Relaxed point defects in AlTi3N4 (Pm-3m)

Each is one defect in a periodic cell, named by the atoms that it adds and removes. Nearby atoms may have rearranged, and its site needn't be the most stable one. Unless it was free, the lattice is the bulk crystal's, which may come from another functional.

Cu in place of one Al atom (Al8CuN36Ti27), relaxed in r2SCAN:
72
Lattice="0 -4.2012 -8.4024 -8.4024 0 4.2012 -4.2012 8.4024 0" pbc="T T T"
N -4.201 -4.201 -6.301
Ti -4.194 -2.11 -6.296
N -2.095 -2.102 -6.304
Ti -6.298 -0.001 -6.301
N -4.2 -0.003 -6.282
Ti -2.107 0.001 -6.313
N -6.301 2.104 -6.304
Ti -4.207 2.126 -6.332
Ti -6.269 4.204 -6.343
N -4.2 4.196 -6.134
Ti -6.313 -2.114 -4.199
N -4.194 -2.08 -4.2
Ti -2.091 -2.095 -4.204
N -8.398 -1.931 -4.204
Al -8.411 0.034 -4.208
N -6.284 0.003 -4.204
Al -4.189 0 -4.205
N -2.119 0.002 -4.204
Ti -10.541 2.131 -4.204
N -8.399 2.069 -4.202
Ti -6.286 2.1 -4.193
N -4.196 2.086 -4.2
N -10.331 4.202 -4.198
Al -8.367 4.204 -4.211
N -6.333 4.202 -4.2
Al -4.198 4.208 -4.167
N -4.201 6.301 -4.2
Cu -8.28 -4.1 -4.12
Ti -8.404 -2.129 -2.126
N -6.303 -2.103 -2.1
Ti -4.203 -2.098 -2.099
N -8.402 0.003 -2.067
Ti -6.3 0.009 -2.115
N -4.2 -0.002 -2.118
Ti -2.066 0.001 -2.068
N -10.504 2.101 -2.104
Ti -8.391 2.115 -2.1
N -6.298 2.103 -2.1
Ti -4.204 2.085 -2.1
N -2.097 2.101 -2.098
Ti -10.518 4.195 -2.115
N -8.398 4.205 -2.085
Ti -6.301 4.196 -2.086
N -4.2 4.199 -2.134
N -6.298 6.303 -2.101
Ti -4.196 6.341 -2.063
Al -8.409 -0.008 -0.033
N -6.267 -0.001 -0.003
Al -4.234 -0.006 0.007
N -2.272 -0.003 -0.006
Ti -10.499 2.103 -0.002
N -8.403 2.117 -0.001
Ti -6.316 2.099 -0.005
N -4.203 2.135 0
Ti -2.066 2.062 0.003
N -10.482 4.201 0.005
Al -8.4 4.209 0.008
N -6.318 4.201 0.003
Al -4.194 4.167 0.002
N -4.206 6.13 -0.001
Ti -10.512 6.296 0.002
N -8.404 6.281 0
Ti -6.268 6.336 -0.005
N -8.405 0.002 1.93
Ti -6.336 -0.003 2.133
Ti -8.401 2.074 2.125
N -6.3 2.098 2.103
Ti -10.496 4.206 2.109
N -8.399 4.205 2.082
N -10.503 6.305 2.104
Ti -8.4 6.313 2.094
N -10.5 4.2 4.2

Cu in place of one Ti atom (Al9CuN36Ti26), relaxed in r2SCAN:
72
Lattice="0 -4.2012 -8.4024 -8.4024 0 4.2012 -4.2012 8.4024 0" pbc="T T T"
N -2.098 -0.003 -8.398
Ti -4.245 -2.102 -6.298
N -2.168 -2.101 -6.303
Ti -6.315 0.005 -6.291
N -4.21 -0.021 -6.297
Ti -2.097 -0.012 -6.299
N -6.299 2.104 -6.3
Ti -4.19 2.07 -6.291
N -4.21 4.148 -6.299
Ti -6.299 4.218 -6.297
N -8.415 -2.099 -4.254
Al -4.203 4.27 -4.26
Ti -6.307 -2.101 -4.202
N -4.201 -2.099 -4.202
Ti -2.091 -2.096 -4.221
N -6.309 -0.004 -4.196
Al -4.198 -0.006 -4.194
N -2.099 -0.002 -4.204
Ti -10.497 2.106 -4.204
N -8.4 2.121 -4.198
Ti -6.304 2.1 -4.201
N -4.204 2.085 -4.2
Ti -2.103 2.104 -4.2
N -10.506 4.209 -4.193
Al -8.401 4.211 -4.204
N -6.297 4.207 -4.203
Al -8.406 -4.133 -4.129
Al -8.415 -0.067 -4.141
N -4.202 6.303 -4.147
Cu -8.201 -2.097 -2.1
N -6.195 -2.094 -2.097
Ti -6.307 0.007 -2.106
N -4.196 0 -2.1
Ti -2.079 0.013 -2.102
N -8.408 0.055 -2.102
N -10.504 2.101 -2.101
Ti -8.413 2.134 -2.105
N -6.299 2.1 -2.099
Ti -4.188 2.108 -2.116
N -2.098 2.107 -2.094
Ti -10.502 4.202 -2.097
N -8.394 4.225 -2.103
Ti -6.288 4.195 -2.106
N -4.197 4.204 -2.088
Ti -8.336 6.305 -2.105
N -6.27 6.305 -2.098
Ti -4.205 6.318 -2.063
Al -8.406 -0.065 -0.068
N -6.303 -0.003 -0.006
Al -4.201 0.001 -0.001
N -2.102 0.005 0.006
N -8.405 2.119 -0.021
Ti -6.314 2.096 0.005
N -4.206 2.099 0
Ti -2.099 2.098 0.027
N -10.508 4.21 -0.005
Al -8.395 4.216 0.002
N -6.301 4.204 0.002
Al -4.202 4.192 0
Ti -10.504 6.306 0.001
N -8.396 6.307 0.003
Ti -6.287 6.311 0.002
N -4.195 6.288 0.024
N -8.401 0.002 2.102
Ti -6.318 -0.008 2.104
N -4.206 0.005 2.101
Ti -8.413 2.089 2.064
N -6.333 2.101 2.099
Ti -10.501 4.203 2.098
N -8.405 4.203 2.091
N -10.506 6.299 2.099
Ti -8.404 6.302 2.118

Cu in place of one N atom (Al9CuN35Ti27), relaxed in r2SCAN:
72
Lattice="0 -4.2012 -8.4024 -8.4024 0 4.2012 -4.2012 8.4024 0" pbc="T T T"
Ti -4.208 -2.105 -6.307
N -2.16 -2.102 -6.305
N -4.209 0.001 -6.304
Ti -2.105 -0.007 -6.297
N -6.303 2.101 -6.301
Ti -4.208 2.104 -6.287
Ti -6.304 4.202 -6.312
N -4.21 4.19 -6.3
Ti -6.31 -2.098 -4.373
N -8.414 -2.103 -4.21
N -4.196 -2.101 -4.209
Ti -2.101 -2.101 -4.201
Al -8.396 -0.01 -4.181
N -6.304 0.009 -4.213
Al -4.212 -0.02 -4.195
N -2.102 0 -4.196
Ti -10.499 2.096 -4.194
N -8.397 2.099 -4.201
Ti -6.292 2.103 -4.2
N -4.201 2.101 -4.201
Ti -2.111 2.099 -4.202
Al -12.583 4.208 -4.191
N -10.502 4.193 -4.206
Al -8.414 4.213 -4.19
N -6.3 4.201 -4.206
Al -4.191 4.222 -4.208
N -4.206 6.302 -4.193
Ti -8.574 -2.109 -2.103
Cu -6.302 -2.101 -2.101
N -8.411 0.005 -2.1
N -4.193 0.011 -2.103
Ti -2.099 -0.001 -2.09
Ti -6.3 0.172 -2.109
N -10.506 2.041 -2.1
Ti -8.402 2.101 -2.101
Ti -4.194 2.098 -2.115
N -2.1 2.1 -2.101
N -6.298 2.16 -2.102
Ti -10.505 4.029 -2.092
N -8.394 4.196 -2.101
Ti -6.297 4.208 -2.105
N -4.193 4.2 -2.099
Ti -8.23 6.31 -2.098
N -6.242 6.303 -2.097
Ti -4.194 6.306 -2.096
Al -8.391 -0.012 -0.012
N -6.302 0.008 0.005
Al -4.222 -0.007 -0.01
N -2.101 0 0
N -8.408 2.102 0
Ti -6.306 2.105 -0.007
N -4.2 2.103 -0.008
Ti -2.098 2.086 -0.007
N -10.501 4.193 0.011
Al -8.409 4.212 -0.02
N -6.3 4.209 0.001
Al -4.201 4.201 0
N -2.103 4.193 -0.001
N -8.391 6.304 0.009
Ti -6.305 6.316 0.007
N -4.202 6.3 0.008
Ti -10.495 6.3 0.172
N -6.303 2.104 2.041
N -8.402 0.005 2.102
Ti -6.302 0 2.101
Ti -8.402 2.111 2.099
Ti -10.489 4.194 2.098
N -8.402 4.201 2.101
Ti -6.316 4.208 2.104
Ti -8.403 6.292 2.103
N -8.402 8.397 2.099
N -10.502 6.298 2.16

O in place of one N atom (Al9N35OTi27), relaxed in r2SCAN:
72
Lattice="0 -4.2012 -8.4024 -8.4024 0 4.2012 -4.2012 8.4024 0" pbc="T T T"
Ti -4.185 -2.103 -6.3
N -2.118 -2.087 -6.296
Ti -6.312 -0.005 -6.286
N -4.204 0.005 -6.301
Ti -2.099 0.016 -6.299
N -6.301 2.1 -6.303
Ti -4.197 2.116 -6.292
Ti -6.288 4.211 -6.31
N -4.193 4.208 -6.301
Ti -6.315 -2.092 -4.299
N -8.396 -2.101 -4.193
N -4.214 -2.1 -4.187
Ti -2.101 -2.101 -4.201
Al -8.411 0.007 -4.191
N -6.303 -0.009 -4.195
Al -4.194 -0.011 -4.21
N -2.101 0.002 -4.196
Ti -10.501 2.102 -4.217
N -8.397 2.1 -4.203
Ti -6.294 2.086 -4.191
N -4.201 2.101 -4.201
N -10.504 4.215 -4.189
Al -8.405 4.204 -4.199
N -6.302 4.199 -4.206
Al -4.208 4.212 -4.193
Ti -8.501 -2.114 -2.109
O -6.302 -2.101 -2.101
N -8.389 -0.012 -2.101
N -4.21 -0.006 -2.101
Ti -2.115 -0.01 -2.093
Ti -6.293 0.098 -2.114
N -10.497 2.083 -2.114
Ti -8.402 2.101 -2.101
N -6.307 2.118 -2.087
Ti -4.206 2.085 -2.111
N -2.102 2.102 -2.1
Ti -10.512 4.103 -2.087
N -8.416 4.214 -2.1
Ti -6.304 4.185 -2.103
N -4.198 4.196 -2.101
Ti -8.304 6.315 -2.092
N -6.284 6.288 -2.106
Ti -4.217 6.304 -2.102
N -8.39 -2.101 -0.014
Al -8.4 -0.003 -0.003
N -6.301 -0.014 -0.012
Al -4.212 0.009 0.007
N -2.101 0 0
Ti -10.511 2.115 -0.01
N -8.407 2.101 0.002
Ti -6.304 2.099 0.016
N -4.196 2.1 -0.003
Ti -2.085 2.09 0.005
N -10.502 4.21 -0.006
Al -8.394 4.194 -0.011
N -6.302 4.204 0.005
Al -4.201 4.201 0
N -2.1 4.198 -0.005
N -8.409 6.303 -0.009
Ti -6.317 6.312 -0.005
N -4.207 6.302 0.003
Ti -10.49 6.293 0.098
N -8.405 0.005 2.101
Ti -6.302 0 2.101
Ti -8.393 2.109 2.115
N -6.288 2.095 2.083
Ti -10.493 4.206 2.085
N -8.402 4.201 2.101
N -10.517 6.307 2.118
Ti -8.412 6.294 2.086
N -8.4 8.397 2.1
Al -12.593 8.394 4.194

Cl in place of one N atom (Al9ClN35Ti27), relaxed in r2SCAN:
72
Lattice="0 -4.2012 -8.4024 -8.4024 0 4.2012 -4.2012 8.4024 0" pbc="T T T"
N -2.102 -0.017 -8.395
Ti -4.177 -2.109 -6.324
N -2.189 -2.095 -6.298
N -4.217 -0.004 -6.305
Ti -2.121 0.023 -6.29
N -6.294 2.098 -6.305
Ti -4.21 2.098 -6.274
Ti -6.312 4.192 -6.304
N -4.194 4.202 -6.296
Ti -6.325 -2.092 -4.474
N -8.4 -2.103 -4.196
N -4.222 -2.095 -4.187
Ti -2.097 -2.099 -4.2
Al -8.395 -0.016 -4.171
N -6.303 -0.002 -4.201
Al -4.216 -0.027 -4.196
N -2.096 -0.01 -4.193
Ti -10.489 2.079 -4.221
N -8.392 2.104 -4.188
Ti -6.294 2.117 -4.211
N -4.198 2.102 -4.2
Ti -2.101 2.089 -4.189
Al -12.571 4.207 -4.182
N -10.503 4.216 -4.176
Al -8.426 4.23 -4.173
N -6.299 4.216 -4.207
Al -4.179 4.232 -4.204
Ti -8.673 -2.125 -2.106
Cl -6.298 -2.099 -2.099
N -8.386 -0.022 -2.103
N -4.202 0.003 -2.104
Ti -2.083 0.013 -2.095
Ti -6.291 0.276 -2.126
N -10.497 2.01 -2.103
Ti -8.399 2.103 -2.099
Ti -4.185 2.107 -2.125
N -2.102 2.107 -2.095
N -6.3 2.195 -2.096
Ti -10.506 3.929 -2.073
N -8.412 4.227 -2.096
Ti -6.275 4.182 -2.11
N -4.178 4.209 -2.095
Ti -8.125 6.33 -2.093
N -6.206 6.3 -2.101
Ti -4.219 6.314 -2.076
Al -8.372 -0.025 -0.026
N -6.295 -0.011 -0.023
Al -4.227 -0.002 -0.017
N -2.097 0.002 0.001
N -8.406 2.102 -0.011
Ti -6.309 2.126 0.022
N -4.203 2.107 -0.018
Ti -2.101 2.077 -0.011
N -10.495 4.207 0.002
Al -8.403 4.221 -0.028
N -6.294 4.222 -0.004
Al -4.198 4.203 0.001
N -12.576 6.301 -0.012
N -8.398 6.308 -0.003
Ti -6.294 6.33 0.013
N -4.192 6.299 0.021
Ti -10.473 6.297 0.275
N -6.295 2.101 2.009
N -8.387 0.009 2.101
Ti -6.298 0.002 2.102
Ti -8.41 2.106 2.088
Ti -10.473 4.191 2.106
N -8.399 4.203 2.102
Ti -6.324 4.215 2.098
Ti -8.388 6.3 2.116
N -8.411 8.397 2.103
N -10.503 6.306 2.194

C in place of one N atom (Al9CN35Ti27), relaxed in r2SCAN:
72
Lattice="0 -4.2012 -8.4024 -8.4024 0 4.2012 -4.2012 8.4024 0" pbc="T T T"
N -2.1 -0.004 -8.397
Ti -4.194 -2.097 -6.301
N -2.097 -2.1 -6.302
Ti -6.298 0.009 -6.301
N -4.198 0.002 -6.301
Ti -2.098 -0.005 -6.3
N -6.298 2.104 -6.298
Ti -4.2 2.101 -6.3
Ti -6.298 4.204 -6.301
N -4.205 4.202 -6.273
N -8.406 -2.072 -4.2
Ti -6.299 -2.129 -4.196
N -4.19 -2.074 -4.2
Ti -2.099 -2.095 -4.201
Al -8.4 0.002 -4.199
N -6.295 0.007 -4.204
Al -4.203 -0.001 -4.202
N -2.099 0.004 -4.202
Ti -10.499 2.133 -4.205
N -8.391 2.076 -4.2
Ti -6.301 2.109 -4.196
N -4.198 2.1 -4.2
Al -12.586 4.201 -4.201
C -10.5 4.203 -4.2
Al -8.413 4.204 -4.2
N -6.313 4.207 -4.198
Al -4.191 4.205 -4.202
Ti -8.403 -2.098 -2.098
N -6.299 -2.092 -2.093
Ti -4.194 -2.098 -2.099
N -8.399 0.002 -2.091
Ti -6.299 0.01 -2.109
N -4.197 0.002 -2.093
Ti -2.095 0.01 -2.103
N -10.5 2.097 -2.094
Ti -8.397 2.103 -2.097
N -6.298 2.101 -2.101
Ti -4.198 2.102 -2.1
N -2.097 2.105 -2.097
Ti -10.5 4.204 -2.129
N -8.392 4.204 -2.074
Ti -6.301 4.194 -2.095
N -4.198 4.203 -2.105
N -6.298 6.303 -2.1
Ti -4.201 6.304 -2.1
N -8.4 -2.1 0.002
Al -8.391 0.002 0.003
N -6.297 0.002 -0.007
Al -4.206 0.001 0.004
N -2.083 -0.003 -0.001
Ti -10.499 2.102 0.011
N -8.399 2.102 0.001
Ti -6.299 2.104 -0.008
N -4.197 2.105 0.001
Ti -2.094 2.095 -0.002
N -10.5 4.203 0.009
Al -8.406 4.203 -0.001
N -6.296 4.202 0.003
Al -4.192 4.206 0.002
Ti -10.499 6.304 0.002
N -8.398 6.305 0.001
Ti -6.297 6.301 0.002
N -4.205 6.279 0.001
N -8.406 0.002 2.076
Ti -6.298 0 2.132
N -4.19 0.002 2.075
Ti -8.4 2.102 2.1
N -6.297 2.108 2.096
Ti -10.498 4.198 2.111
N -8.399 4.203 2.094
N -10.5 6.297 2.096
Ti -8.396 6.302 2.1

F in place of one N atom (Al9FN35Ti27), relaxed in r2SCAN:
72
Lattice="0 -4.2012 -8.4024 -8.4024 0 4.2012 -4.2012 8.4024 0" pbc="T T T"
Ti -4.168 -2.107 -6.314
N -2.138 -2.087 -6.299
N -4.21 0.002 -6.303
Ti -2.112 0.033 -6.295
N -6.3 2.098 -6.304
Ti -4.212 2.107 -6.283
Ti -6.3 4.196 -6.307
N -4.183 4.216 -6.301
Ti -6.316 -2.095 -4.407
N -8.387 -2.102 -4.183
N -4.229 -2.1 -4.174
Ti -2.101 -2.101 -4.201
Al -8.399 -0.011 -4.179
N -6.303 -0.018 -4.186
Al -4.212 -0.022 -4.198
N -2.101 -0.005 -4.196
Ti -10.496 2.089 -4.235
N -8.397 2.101 -4.197
Ti -6.297 2.099 -4.207
N -4.201 2.101 -4.201
Ti -2.105 2.102 -4.196
Al -12.581 4.204 -4.19
N -10.504 4.228 -4.174
Al -8.419 4.218 -4.184
N -6.302 4.206 -4.207
Al -4.19 4.224 -4.204
Ti -8.608 -2.115 -2.106
F -6.302 -2.101 -2.101
N -8.376 -0.027 -2.101
N -4.219 -0.015 -2.102
Ti -2.102 0.005 -2.096
Ti -6.296 0.206 -2.115
N -10.5 2.063 -2.115
Ti -8.402 2.101 -2.101
N -6.305 2.138 -2.087
Ti -4.19 2.095 -2.119
N -2.103 2.103 -2.098
Ti -10.508 3.996 -2.086
N -8.429 4.229 -2.1
Ti -6.29 4.168 -2.107
N -4.193 4.199 -2.099
Ti -8.197 6.316 -2.095
N -6.264 6.288 -2.103
Ti -4.235 6.308 -2.089
N -8.375 -2.101 -0.027
Al -8.386 -0.017 -0.017
N -6.301 -0.027 -0.027
Al -4.224 -0.003 -0.011
N -2.101 0 0
N -8.408 2.101 -0.005
Ti -6.308 2.112 0.033
N -4.199 2.102 -0.009
Ti -2.095 2.082 -0.011
N -10.502 4.219 -0.015
Al -8.405 4.212 -0.022
N -6.301 4.21 0.002
Al -4.201 4.201 0
N -2.102 4.193 -0.002
N -8.417 6.303 -0.018
Ti -6.308 6.32 0.011
N -4.203 6.301 0.009
Ti -10.489 6.296 0.206
N -8.398 0.006 2.101
Ti -6.302 0 2.101
Ti -8.408 2.105 2.102
N -6.288 2.098 2.063
Ti -10.485 4.19 2.095
N -8.402 4.201 2.101
Ti -6.32 4.212 2.107
N -10.517 6.305 2.138
Ti -8.397 6.297 2.099
N -8.407 8.397 2.101

B in place of one N atom (Al9BN35Ti27), relaxed in r2SCAN:
72
Lattice="0 -4.2012 -8.4024 -8.4024 0 4.2012 -4.2012 8.4024 0" pbc="T T T"
N -2.099 0 -8.399
N -4.2 -4.2 -6.301
Ti -4.218 -2.1 -6.31
N -2.114 -2.106 -6.301
N -4.2 0 -6.303
Ti -2.106 -0.018 -6.3
N -6.301 2.105 -6.298
Ti -4.202 2.094 -6.3
Ti -6.308 4.206 -6.303
N -4.209 4.192 -6.301
Al -8.392 -4.189 -4.191
N -8.411 -2.098 -4.211
Ti -6.299 -2.097 -4.203
N -4.19 -2.099 -4.211
Ti -2.096 -2.098 -4.2
Al -8.389 -0.007 -4.193
N -6.298 0.013 -4.212
Al -4.207 -0.006 -4.189
N -2.097 0 -4.2
Ti -10.499 2.094 -4.181
N -8.398 2.103 -4.198
Ti -6.296 2.112 -4.197
N -4.198 2.103 -4.2
Ti -2.1 2.093 -4.202
N -10.5 4.192 -4.208
Al -8.406 4.211 -4.191
N -6.298 4.206 -4.2
Al -4.189 4.21 -4.212
N -4.206 6.303 -4.189
Ti -8.402 -2.098 -2.101
B -6.299 -2.099 -2.1
N -8.41 0.01 -2.099
Ti -6.297 0.004 -2.099
N -4.187 0.014 -2.099
Ti -2.087 0 -2.097
N -10.5 2.086 -2.092
Ti -8.399 2.103 -2.099
N -6.298 2.119 -2.107
Ti -4.194 2.111 -2.1
N -2.095 2.1 -2.102
Ti -10.502 4.2 -2.1
N -8.388 4.195 -2.099
Ti -6.287 4.222 -2.099
N -4.195 4.206 -2.097
Ti -8.397 6.303 -2.098
N -6.282 6.311 -2.099
Ti -4.18 6.304 -2.09
Al -8.39 -0.005 -0.007
N -6.298 0.013 0.009
Al -4.205 -0.01 -0.009
N -2.097 0.002 0.001
N -8.399 2.103 -0.001
Ti -6.298 2.113 -0.019
N -4.2 2.105 -0.001
Ti -2.106 2.102 -0.003
N -10.5 4.192 0.013
Al -8.41 4.213 -0.006
N -6.296 4.205 -0.001
Al -4.197 4.203 0.002
Ti -10.501 6.302 0.004
N -8.387 6.303 0.012
Ti -6.289 6.304 0.005
N -4.195 6.302 0.003
N -8.396 0.002 2.102
Ti -6.298 0.002 2.102
Ti -8.396 2.105 2.092
N -6.306 2.103 2.085
Ti -10.5 4.199 2.11
N -8.399 4.203 2.102
Ti -6.299 4.207 2.094
N -10.492 6.303 2.119
Ti -8.4 6.301 2.111

H in place of one N atom (Al9HN35Ti27), relaxed in r2SCAN:
72
Lattice="0 -4.2012 -8.4024 -8.4024 0 4.2012 -4.2012 8.4024 0" pbc="T T T"
Ti -4.231 -2.1 -6.29
N -2.109 -2.097 -6.299
Ti -6.304 -0.008 -6.285
N -4.196 0.008 -6.3
Ti -2.089 -0.029 -6.302
N -6.306 2.104 -6.298
Ti -4.193 2.118 -6.3
N -8.392 4.198 -6.303
Ti -6.279 4.224 -6.313
N -4.196 4.205 -6.302
N -8.399 -2.1 -4.196
Ti -6.304 -2.097 -4.24
N -4.2 -2.102 -4.199
Ti -2.101 -2.101 -4.201
N -0.001 -2.099 -4.204
Al -8.404 0.006 -4.191
N -6.301 -0.005 -4.198
Al -4.195 -0.01 -4.203
N -2.102 0.01 -4.198
Ti -10.503 2.113 -4.172
N -8.399 2.099 -4.211
Ti -6.29 2.078 -4.178
N -4.201 2.101 -4.201
N -10.502 4.204 -4.202
Al -8.401 4.199 -4.203
N -6.3 4.191 -4.204
Al -4.207 4.211 -4.2
Ti -8.441 -2.103 -2.104
H -6.302 -2.101 -2.101
N -8.4 0.001 -2.099
Ti -6.298 0.039 -2.103
N -4.207 -0.003 -2.1
Ti -2.123 -0.023 -2.089
N -10.5 2.092 -2.104
Ti -8.402 2.101 -2.101
N -6.305 2.109 -2.097
Ti -4.21 2.083 -2.103
N -2.097 2.097 -2.104
Ti -10.507 4.162 -2.098
N -8.405 4.2 -2.102
Ti -6.314 4.231 -2.1
N -4.206 4.193 -2.102
Ti -8.364 6.304 -2.097
N -6.293 6.299 -2.104
Ti -4.172 6.302 -2.113
Al -8.404 0.002 0.002
N -6.303 -0.002 0.001
Al -4.211 0.001 0.006
N -2.101 0 0
Ti -10.514 2.123 -0.023
N -8.406 2.102 0.01
Ti -6.302 2.089 -0.029
N -4.193 2.099 0.005
Ti -2.083 2.099 0.008
N -10.504 4.207 -0.003
Al -8.401 4.195 -0.01
N -6.303 4.196 0.008
Al -4.201 4.201 0
Ti -10.501 6.298 0.039
N -8.406 6.301 -0.005
Ti -6.319 6.304 -0.008
N -4.209 6.303 -0.005
N -8.413 0.003 2.102
Ti -6.302 0 2.101
Ti -8.379 2.112 2.123
N -6.299 2.098 2.092
Ti -10.501 4.21 2.083
N -8.402 4.201 2.101
N -10.506 6.305 2.109
Ti -8.426 6.29 2.078
Al -8.393 -0.001 4.195
N -10.502 4.206 4.193
